Relaxed point defects in Cd2ZnTe3 (Cc)

Each is one defect in a periodic cell, named by the atoms that it adds and removes. Nearby atoms may have rearranged, and its site needn't be the most stable one. Unless it was free, the lattice is the bulk crystal's, which may come from another functional.

Cr in place of one Zn atom (Cd16CrTe24Zn7, charge +2, atomic moments summing to 2 μB), relaxed in r2SCAN+rVV10:
48
Lattice="-6.454 6.7708 7.3326 -6.454 -6.7708 7.3326 9.1272 6.7708 7.3512" pbc="T T T"
Te 0.099 1.129 2.844
Cd -1.317 -1.154 3.677
Te -5.187 1.01 6.309
Te -5.206 -3.238 6.459
Te -1.138 -1.145 6.485
Te -1.337 3.597 6.472
Te -5.057 5.63 6.48
Te 2.753 5.637 6.452
Cd -2.563 1.118 7.343
Cd 1.407 3.354 7.34
Cd -6.463 -5.562 7.361
Cd -6.454 3.271 7.361
Cr -2.613 5.681 7.397
Zn 5.246 5.705 7.361
Te -6.47 -1.019 9.963
Te -2.568 5.761 10.026
Te 5.194 5.763 9.999
Te -2.59 -3.523 10.137
Te -2.415 1.142 10.146
Te 1.281 3.235 10.137
Te -6.505 3.252 10.174
Te 1.439 7.917 10.153
Cd -7.741 -3.313 10.926
Zn -7.749 1.05 10.919
Cd -3.831 -1.14 10.964
Zn 0.073 1.064 11.011
Cd -3.833 3.386 11.013
Cd 3.952 3.457 10.997
Cd 0.13 5.613 11.034
Zn 3.931 7.833 11.007
Zn -3.87 7.913 11.009
Te -7.773 0.926 13.64
Te 0.056 0.999 13.662
Te -3.855 7.786 13.653
Te -3.878 3.519 13.815
Te 0.157 5.632 13.842
Te 0.029 10.326 13.82
Cd -5.078 1.127 14.678
Cd -8.995 3.342 14.671
Cd -1.193 3.311 14.673
Zn -5.096 5.692 14.668
Zn 2.665 5.692 14.651
Cd -1.203 7.945 14.661
Te -5.132 5.756 17.326
Te -1.285 3.232 17.495
Te -1.115 7.927 17.492
Cd -6.375 3.45 18.342
Cd -2.492 5.627 18.271

Cr in place of one Zn atom (Cd16CrTe24Zn7, atomic moments summing to 3.3 μB), relaxed in r2SCAN+rVV10:
48
Lattice="-6.454 6.7708 7.3326 -6.454 -6.7708 7.3326 9.1272 6.7708 7.3512" pbc="T T T"
Te 0.121 1.13 2.803
Cd -1.28 -1.146 3.67
Te -5.184 1.001 6.301
Te -1.316 3.484 6.413
Te -5.211 -3.241 6.461
Te -1.138 -1.145 6.486
Te -5.046 5.622 6.5
Te 2.731 5.631 6.476
Cd -6.442 -5.62 7.318
Cd -2.537 1.135 7.316
Cd 1.339 3.344 7.344
Zn 5.227 5.695 7.338
Cr -2.521 5.696 7.387
Te -6.477 -1.01 9.959
Te 5.21 5.754 9.992
Te -2.61 -3.528 10.137
Te -2.438 1.134 10.144
Te -6.491 3.267 10.111
Te -2.666 5.763 10.084
Te 1.266 3.256 10.156
Te 1.434 7.9 10.159
Cd -7.706 -3.343 10.944
Zn -7.707 1.103 10.947
Cd -3.842 -1.149 10.984
Zn 0.053 1.069 11.003
Cd -3.84 3.403 11.044
Cd 3.947 3.447 10.997
Cd 0.011 5.625 11.007
Zn 3.937 7.834 11
Zn -3.863 7.881 11.062
Te -7.727 1.055 13.588
Te 0.044 1.004 13.66
Te -3.861 7.797 13.701
Te -3.87 3.522 13.849
Te 0.17 5.632 13.825
Te 0.012 10.305 13.809
Cd -5.112 1.146 14.672
Cd -8.982 3.33 14.65
Cd -1.189 3.324 14.679
Zn -5.102 5.692 14.688
Zn 2.674 5.693 14.659
Cd -1.207 7.925 14.682
Cd 2.687 10.084 14.652
Te -5.113 5.759 17.35
Te -1.27 3.232 17.488
Te -1.098 7.924 17.5
Cd -6.392 3.446 18.324
Cd -2.463 5.624 18.35

Cr in place of one Zn atom (Cd16CrTe24Zn7, charge -2, atomic moments summing to 3.2 μB), relaxed in r2SCAN+rVV10:
48
Lattice="-6.454 6.7708 7.3326 -6.454 -6.7708 7.3326 9.1272 6.7708 7.3512" pbc="T T T"
Te 0.141 1.122 2.784
Cd -1.269 -1.151 3.654
Te -5.192 1.014 6.312
Te -1.284 3.487 6.441
Te -5.075 5.641 6.44
Te -5.215 -3.252 6.473
Te -1.153 -1.137 6.47
Te 2.708 5.623 6.5
Zn -6.421 -1.078 7.344
Cd -2.535 1.161 7.31
Cd 1.337 3.3 7.34
Zn 5.199 5.695 7.335
Cr -2.521 5.704 7.361
Te -6.481 -1.008 9.992
Te 5.212 5.757 9.992
Te -2.621 -3.542 10.139
Te -2.465 1.137 10.143
Te -6.472 3.269 10.077
Te -2.574 5.763 10.071
Te 1.28 3.251 10.162
Te 1.449 7.9 10.163
Cd -7.695 -3.366 10.991
Cd -3.844 -1.161 11.009
Zn -7.697 1.128 10.989
Zn 0.025 1.082 10.997
Cd 3.962 3.438 11.007
Cd -3.817 3.457 11.024
Zn -3.837 7.823 11.044
Zn 3.947 7.842 11.01
Cd 0.035 5.624 11.052
Te -7.712 1.064 13.602
Te 0.009 1.01 13.652
Te -3.839 7.77 13.69
Te -3.866 3.527 13.841
Te -0.015 10.301 13.805
Te 0.205 5.635 13.865
Cd 2.659 1.117 14.644
Cd -8.975 3.321 14.644
Cd 2.682 10.14 14.608
Cd -5.139 1.157 14.671
Cd -1.193 3.337 14.687
Zn -5.123 5.687 14.666
Cd -1.209 7.917 14.697
Te -5.165 5.762 17.318
Te -1.265 3.244 17.494
Te -1.087 7.912 17.505
Cd -6.402 3.434 18.32
Cd -2.529 5.628 18.339

Cr in place of one Zn atom (Cd16CrTe24Zn7, charge -1, atomic moments summing to 3.8 μB), relaxed in r2SCAN+rVV10:
48
Lattice="-6.454 6.7708 7.3326 -6.454 -6.7708 7.3326 9.1272 6.7708 7.3512" pbc="T T T"
Te 0.139 1.127 2.783
Cd -1.262 -1.148 3.647
Te -5.184 1.012 6.312
Te -1.29 3.501 6.444
Te -5.098 5.635 6.428
Te -5.209 -3.256 6.473
Te -1.162 -1.148 6.464
Te 2.718 5.624 6.495
Zn -6.413 -1.082 7.342
Cd -2.519 1.164 7.296
Cd 1.33 3.313 7.343
Zn 5.208 5.694 7.331
Cr -2.554 5.705 7.381
Te -6.472 -1.008 9.992
Te 5.213 5.753 9.992
Te -2.621 -3.542 10.133
Te -2.464 1.147 10.135
Te -6.475 3.268 10.078
Te -2.578 5.765 10.091
Te 1.282 3.259 10.167
Te 1.451 7.898 10.16
Cd -7.694 -3.359 10.997
Cd -3.83 -1.155 11.001
Zn -7.697 1.127 10.992
Zn 0.027 1.086 10.991
Cd 3.963 3.434 11.008
Cd -3.824 3.458 11.031
Zn 3.949 7.844 11.007
Cd 0.033 5.629 11.06
Zn -3.839 7.829 11.055
Te -7.707 1.041 13.607
Te 0.008 1.015 13.65
Te -3.846 7.78 13.701
Te -3.865 3.534 13.847
Te -0.02 10.293 13.805
Te 0.21 5.632 13.872
Cd 2.663 1.117 14.638
Cd -8.969 3.298 14.637
Cd 2.677 10.132 14.61
Cd -5.126 1.159 14.663
Cd -1.194 3.338 14.687
Zn -5.131 5.693 14.661
Cd -1.209 7.91 14.696
Te -5.174 5.76 17.314
Te -1.262 3.246 17.494
Te -1.09 7.908 17.506
Cd -6.403 3.43 18.32
Cd -2.533 5.624 18.332

Cr in place of one Zn atom (Cd16CrTe24Zn7, charge +1, atomic moments summing to 2.6 μB), relaxed in r2SCAN+rVV10:
48
Lattice="-6.454 6.7708 7.3326 -6.454 -6.7708 7.3326 9.1272 6.7708 7.3512" pbc="T T T"
Te 0.117 1.132 2.821
Cd -1.291 -1.152 3.662
Te -5.203 0.992 6.309
Te -5.226 -3.228 6.462
Te -1.114 -1.149 6.472
Te -1.36 3.428 6.483
Te -5.02 5.626 6.493
Te 2.715 5.633 6.478
Cd -6.436 -5.601 7.336
Cd -6.431 3.301 7.334
Cd 1.36 3.331 7.338
Cr -2.497 5.666 7.315
Zn 5.22 5.7 7.346
Cd -2.565 -3.359 7.352
Cd -2.582 1.043 7.35
Te -6.496 -1.011 9.99
Te -2.585 5.78 9.987
Te 5.207 5.76 9.994
Te 1.28 3.237 10.144
Te -6.494 3.251 10.147
Te -2.598 -3.502 10.151
Te -2.425 1.132 10.158
Te 1.444 7.918 10.156
Cd -7.732 -3.339 10.96
Cd -3.85 -1.136 10.991
Zn -7.752 1.084 10.967
Zn 0.069 1.063 11.012
Cd -3.815 3.424 10.992
Cd 3.954 3.458 10.999
Cd 0.089 5.619 11.012
Zn 3.938 7.831 11.006
Zn -3.847 7.896 11.003
Te 0.056 0.993 13.664
Te -7.793 1.084 13.665
Te -3.849 7.789 13.654
Te -3.869 3.52 13.806
Te 0.146 5.632 13.829
Te 0.029 10.325 13.821
Cd -5.111 1.15 14.676
Cd -1.193 3.309 14.673
Zn -5.08 5.691 14.673
Zn 2.644 5.691 14.671
Cd -1.205 7.945 14.666
Te -5.117 5.756 17.334
Te -1.276 3.23 17.491
Te -1.113 7.928 17.492
Cd -6.379 3.451 18.341
Cd -2.477 5.623 18.309

V in place of one Cd atom (Cd15Te24VZn8, charge +1, atomic moments summing to 1.8 μB), relaxed in r2SCAN+rVV10:
48
Lattice="-6.454 6.7708 7.3326 -6.454 -6.7708 7.3326 9.1272 6.7708 7.3512" pbc="T T T"
Te 0.116 1.139 2.702
Cd -1.28 -1.177 3.633
Te -5.166 0.988 6.334
Te -1.166 -1.15 6.449
Te -5.29 -3.392 6.521
Te -1.336 3.542 6.451
Te 2.772 5.651 6.487
Te -5.126 5.765 6.531
Zn -6.456 -1.093 7.337
Cd -2.519 1.148 7.347
Cd -6.442 3.314 7.319
Cd 1.357 3.364 7.32
Zn -2.546 5.726 7.322
V -6.491 -5.632 7.374
Zn 5.252 5.657 7.387
Te -6.446 -1.016 9.983
Te -2.577 5.749 9.97
Te 5.194 5.745 10.044
Te -2.599 -3.518 10.119
Te -6.47 3.237 10.127
Te 1.294 3.259 10.139
Te -2.4 1.134 10.174
Te 1.452 7.911 10.161
Cd -7.73 -3.307 10.972
Cd -3.811 -1.143 11.003
Zn -7.728 1.072 10.959
Zn 0.1 1.082 10.991
Cd -3.802 3.428 10.999
Cd 3.959 3.397 11.007
Cd 0.057 5.629 11.006
Zn -3.8 7.85 10.967
Zn 3.933 7.843 11.041
Te -7.727 1.007 13.616
Te -3.899 7.791 13.619
Te 0.141 0.998 13.72
Te -3.846 3.519 13.813
Te 0.18 5.627 13.825
Te 0.016 10.285 13.812
Cd -8.981 3.304 14.641
Zn -5.112 5.678 14.646
Cd -1.251 7.908 14.642
Cd -5.097 1.152 14.678
Cd -1.185 3.345 14.726
Te -5.142 5.753 17.313
Te -1.291 3.253 17.541
Te -1.097 7.9 17.467
Cd -6.384 3.439 18.33
Cd -2.521 5.652 18.345

V in place of one Cd atom (Cd15Te24VZn8, charge -1, atomic moments summing to 3 μB), relaxed in r2SCAN+rVV10:
48
Lattice="-6.454 6.7708 7.3326 -6.454 -6.7708 7.3326 9.1272 6.7708 7.3512" pbc="T T T"
Te 0.192 1.138 2.677
Cd -1.217 -1.089 3.612
Te -5.168 0.998 6.291
Te -1.134 -1.142 6.449
Te -1.311 3.529 6.435
Te -5.278 -3.308 6.549
Te 2.725 5.632 6.48
Te -5.104 5.694 6.569
Cd -2.59 -3.405 7.307
Zn -6.421 -1.081 7.312
Cd -2.529 1.145 7.294
Cd -6.397 3.325 7.297
Cd 1.349 3.333 7.337
Zn -2.592 5.668 7.325
Zn 5.236 5.7 7.322
Te -6.485 -1.003 9.983
Te -2.561 5.75 9.995
Te 5.233 5.746 9.996
Te -2.588 -3.528 10.138
Te -2.454 1.135 10.12
Te -6.508 3.239 10.129
Te 1.303 3.237 10.151
Te 1.471 7.905 10.156
Cd -7.665 -3.393 10.939
Cd -3.845 -1.158 10.989
Zn -7.742 1.079 11.023
Zn 0.031 1.07 11.001
Cd -3.837 3.439 10.991
Cd 0.069 5.613 11.021
Zn -3.837 7.842 11.012
Zn 3.986 7.847 10.991
Cd 3.971 3.466 11.095
Te 0.062 0.994 13.646
Te -7.775 1.015 13.675
Te -3.847 7.778 13.674
Te -3.877 3.516 13.811
Te 0.182 5.638 13.842
Te 0.025 10.288 13.828
V 2.611 1.141 14.627
Cd -1.181 3.299 14.649
Cd -5.136 1.145 14.666
Zn -5.104 5.682 14.679
Cd -1.211 7.918 14.712
Te -5.122 5.757 17.336
Te -1.251 3.261 17.481
Te -1.119 7.912 17.531
Cd -6.375 3.439 18.345
Cd -2.495 5.61 18.442

V in place of one Cd atom (Cd15Te24VZn8, charge -3, atomic moments summing to 2.9 μB), relaxed in r2SCAN+rVV10:
48
Lattice="-6.454 6.7708 7.3326 -6.454 -6.7708 7.3326 9.1272 6.7708 7.3512" pbc="T T T"
Te 0.158 1.132 2.689
Cd -1.238 -1.078 3.654
Te -5.182 0.978 6.282
Te -5.284 -3.365 6.517
Te -1.128 -1.131 6.493
Te -1.3 3.531 6.466
Te 2.724 5.643 6.469
Te -5.084 5.737 6.525
Cd -2.611 -3.392 7.302
Zn -6.418 -1.136 7.294
Cd -2.555 1.153 7.305
Cd -6.374 3.359 7.263
Zn -2.602 5.666 7.324
Zn 5.248 5.749 7.282
Cd 1.364 3.336 7.356
Te -6.505 -1.02 9.971
Te -2.581 5.763 9.994
Te 5.249 5.766 9.951
Te -2.6 -3.537 10.141
Te -2.454 1.136 10.133
Te -6.528 3.254 10.111
Te 1.317 3.231 10.167
Te 1.47 7.893 10.156
Cd -7.673 -3.41 10.966
Cd -3.87 -1.159 10.979
Zn -7.739 1.079 11.009
Cd -3.856 3.442 10.979
Cd 0.05 5.6 11.02
Zn -3.883 7.845 11.024
Zn 3.996 7.844 10.986
Zn 0.036 1.075 11.057
Cd 3.998 3.502 11.085
Te -7.796 1.021 13.665
Te 0.172 0.994 13.677
Te -3.835 7.775 13.69
Te -3.89 3.52 13.806
Te 0.174 5.62 13.841
Te 0.024 10.302 13.818
Cd -1.181 3.25 14.614
Cd -5.162 1.147 14.664
V 2.657 1.132 14.692
Zn -5.103 5.686 14.706
Cd -1.191 7.922 14.716
Te -1.238 3.245 17.45
Te -5.114 5.763 17.354
Te -1.119 7.921 17.531
Cd -6.377 3.436 18.334
Cd -2.474 5.593 18.424

V in place of one Cd atom (Cd15Te24VZn8, charge -2, atomic moments summing to 3.5 μB), relaxed in r2SCAN+rVV10:
48
Lattice="-6.454 6.7708 7.3326 -6.454 -6.7708 7.3326 9.1272 6.7708 7.3512" pbc="T T T"
Te 0.15 1.134 2.709
Cd -1.229 3.365 3.646
Cd -1.239 -1.082 3.66
Te -5.188 0.988 6.282
Te -5.281 -3.379 6.518
Te -1.127 -1.136 6.497
Te -1.307 3.531 6.476
Te 2.711 5.623 6.469
Te -5.087 5.764 6.525
Cd -2.606 -3.402 7.299
Zn -6.4 -1.144 7.294
Cd -2.557 1.147 7.297
Cd -6.36 3.382 7.262
Zn -2.6 5.675 7.319
Zn 5.233 5.744 7.286
Cd 1.357 3.318 7.367
Te -6.501 -1.026 9.973
Te -2.574 5.764 9.995
Te 5.244 5.763 9.958
Te -2.6 -3.545 10.14
Te -2.479 1.136 10.125
Te -6.525 3.258 10.108
Te 1.465 7.899 10.149
Te 1.316 3.221 10.176
Cd -3.865 -1.17 10.976
Zn -7.731 1.078 11.002
Zn 0.011 1.063 11.038
Cd -3.858 3.449 10.981
Cd 0.062 5.597 11.011
Zn -3.889 7.838 11.026
Zn 3.989 7.845 10.983
Cd 4.002 3.493 11.088
Te -7.774 1.021 13.662
Te 0.135 0.994 13.661
Te -3.821 7.774 13.695
Te -3.888 3.526 13.807
Te 0.189 5.617 13.833
Te 0.036 10.311 13.817
Cd -1.179 3.261 14.624
Cd -5.139 1.146 14.656
V 2.613 1.137 14.709
Zn -5.096 5.694 14.714
Cd -1.168 7.924 14.697
Te -5.109 5.762 17.357
Te -1.245 3.25 17.457
Te -1.108 7.924 17.516
Cd -6.38 3.442 18.334
Cd -2.461 5.609 18.424

V in place of one Cd atom (Cd15Te24VZn8, atomic moments summing to 2.5 μB), relaxed in r2SCAN+rVV10:
48
Lattice="-6.454 6.7708 7.3326 -6.454 -6.7708 7.3326 9.1272 6.7708 7.3512" pbc="T T T"
Te 0.058 1.112 2.862
Cd -1.301 -1.214 3.668
Te -5.19 0.999 6.334
Te -1.349 3.541 6.328
Te -5.235 -3.248 6.464
Te -1.148 -1.145 6.488
Te -5.071 5.643 6.494
Te 2.724 5.628 6.479
Cd -2.527 1.172 7.298
Cd -6.435 3.325 7.324
Cd 1.301 3.329 7.292
Zn -2.559 5.688 7.306
Zn 5.222 5.695 7.333
Te -6.527 -0.981 10.007
Te 5.195 5.744 9.995
Te -2.579 5.761 9.969
Te -2.618 -3.53 10.144
Te -2.439 1.125 10.125
Te -6.452 3.242 10.137
Te 1.249 3.248 10.113
Te 1.476 7.931 10.16
V -7.619 -3.326 10.925
Cd -3.861 -1.146 10.988
Zn -7.747 1.135 11.014
Zn 0.055 1.064 11.002
Cd -3.778 3.436 11.016
Cd 3.918 3.436 10.991
Cd 0.061 5.644 10.997
Zn -3.861 7.837 10.993
Zn 3.974 7.848 11.028
Te -7.751 1.027 13.664
Te 0.025 1.018 13.661
Te -3.859 7.782 13.651
Te -3.844 3.527 13.835
Te 0.166 5.633 13.819
Te 0.014 10.302 13.817
Cd -5.105 1.154 14.672
Cd 2.654 1.151 14.704
Cd -9.01 3.341 14.662
Cd -1.182 3.336 14.746
Zn -5.102 5.688 14.674
Zn 2.657 5.685 14.686
Cd -1.221 7.925 14.677
Te -5.11 5.751 17.335
Te -1.115 7.918 17.5
Te -1.132 3.221 17.571
Cd -6.394 3.447 18.334
Cd -2.461 5.59 18.348

V in place of one Cd atom (Cd15Te24VZn8, charge +2, atomic moments summing to 1.1 μB), relaxed in r2SCAN+rVV10:
48
Lattice="-6.454 6.7708 7.3326 -6.454 -6.7708 7.3326 9.1272 6.7708 7.3512" pbc="T T T"
Te 0.109 1.139 2.696
Cd -1.283 -1.174 3.619
Te -5.168 0.984 6.331
Te -1.163 -1.152 6.438
Te -1.338 3.537 6.441
Te -5.301 -3.399 6.537
Te 2.784 5.656 6.497
Te -5.128 5.759 6.54
Cd -2.513 1.142 7.343
Cd 1.361 3.367 7.312
Zn -2.515 5.726 7.327
V -6.471 -5.642 7.368
Zn 5.261 5.643 7.403
Te -6.445 -1.016 9.983
Te -2.582 5.75 9.972
Te -2.607 -3.514 10.111
Te -6.472 3.241 10.13
Te 1.293 3.264 10.139
Te 5.182 5.735 10.058
Te -2.399 1.135 10.171
Te 1.44 7.913 10.169
Cd -7.732 -3.305 10.955
Cd -3.804 -1.141 11.003
Zn -7.723 1.073 10.952
Zn 0.1 1.089 10.987
Cd -3.795 3.426 10.994
Cd 3.956 3.388 11.006
Cd 0.05 5.626 11.008
Zn 3.917 7.836 11.031
Zn -3.798 7.853 10.972
Te -7.72 1.011 13.612
Te -3.895 7.794 13.621
Te 0.159 1.003 13.735
Te -3.839 3.518 13.819
Te 0.17 5.632 13.83
Te 0.014 10.279 13.811
Cd -8.973 3.308 14.627
Zn -5.105 5.679 14.635
Cd -5.094 1.155 14.677
Cd -1.176 3.35 14.74
Zn 2.653 5.693 14.685
Cd -1.257 7.909 14.66
Cd 2.685 10.075 14.664
Te -5.151 5.757 17.308
Te -1.097 7.896 17.483
Te -1.304 3.254 17.558
Cd -6.391 3.448 18.323
Cd -2.533 5.653 18.334
